Relaxed crystal structures

Tl2Au4S3 (Pmmn), relaxed in HSE06:
{"group": "Pmmn", "origin": 2, "cell": {"a": 7.639, "b": 12.539, "c": 4.831}, "sites": [["Tl", "4f", 0.523, 0.25, 0.2375], ["Au", "4c", 0, 0, 0], ["Au", "4e", 0.25, 0.0958, 0.5406], ["S", "2a", 0.25, 0.25, 0.805], ["S", "4e", 0.25, 0.5507, 0.2453]]}

RbTlAu2S4 (P4/mnc), relaxed in HSE06:
{"group": "P4/mnc", "cell": {"a": 7.763, "c": 7.045}, "sites": [["Tl", "2a", 0, 0, 0], ["Rb", "2b", 0, 0, 0.5], ["Au", "4c", 0, 0.5, 0], ["S", "8g", 0.1426, 0.6426, 0.25]]}

TlAu3S2 (P-3m1), relaxed in HSE06:
{"group": "P-3m1", "cell": {"a": 6.194, "c": 5.076}, "sites": [["Tl", "1b", 0, 0, 0.5], ["Au", "3e", 0.5, 0, 0], ["S", "2d", "1/3", "2/3", 0.2941]]}

TlCuAu2S2 (C2/m), relaxed in HSE06:
{"group": "C2/m", "cell": {"a": 9.264, "b": 6.495, "c": 5.363, "beta": 91.25}, "sites": [["Tl", "2c", 0, 0, 0.5], ["Cu", "2b", 0, 0.5, 0], ["Au", "4e", 0.25, 0.25, 0], ["S", "4i", 0.3322, 0, 0.2798]]}

TlCuAu2S2 (P-31m), relaxed in HSE06:
{"group": "P-31m", "cell": {"a": 10.046, "c": 5.488}, "sites": [["Tl", "1b", 0, 0, 0.5], ["Tl", "2d", "1/3", "2/3", 0.5], ["Cu", "3f", 0.5, 0, 0], ["Au", "6i", 0.1766, 0.8234, 0], ["S", "6k", 0.3466, 0, 0.283]]}

TlAg2AuS2 (P-31m), relaxed in HSE06:
{"group": "P-31m", "cell": {"a": 10.212, "c": 5.836}, "sites": [["Tl", "1b", 0, 0, 0.5], ["Tl", "2d", "1/3", "2/3", 0.5], ["Au", "3f", 0.5, 0, 0], ["Ag", "6i", 0.1658, 0.8342, 0], ["S", "6k", 0.3388, 0, 0.2841]]}

TlCuAu2S2 (Cmce), relaxed in HSE06:
{"group": "Cmce", "cell": {"a": 7.118, "b": 9.916, "c": 9.732}, "sites": [["Tl", "4b", 0.5, 0, 0], ["Cu", "4a", 0, 0, 0], ["Au", "8e", 0.25, 0.177, 0.25], ["S", "8f", 0, 0.1917, 0.1006]]}

TlCuAu2S2 (C2/m), relaxed in HSE06:
{"group": "C2/m", "cell": {"a": 11.048, "b": 7.011, "c": 5.617, "beta": 128.57}, "sites": [["Tl", "2a", 0, 0, 0], ["Cu", "2b", 0, 0.5, 0], ["Au", "4e", 0.25, 0.25, 0], ["S", "4i", 0.7482, 0, 0.2671]]}

TlCu3S2 (R-3m), relaxed in HSE06:
{"group": "R-3m", "cell": {"a": 6.288, "c": 13.13}, "sites": [["Tl", "3a", 0, 0, 0], ["Cu", "9e", 0.5, 0, 0], ["S", "6c", 0, 0, 0.2444]]}
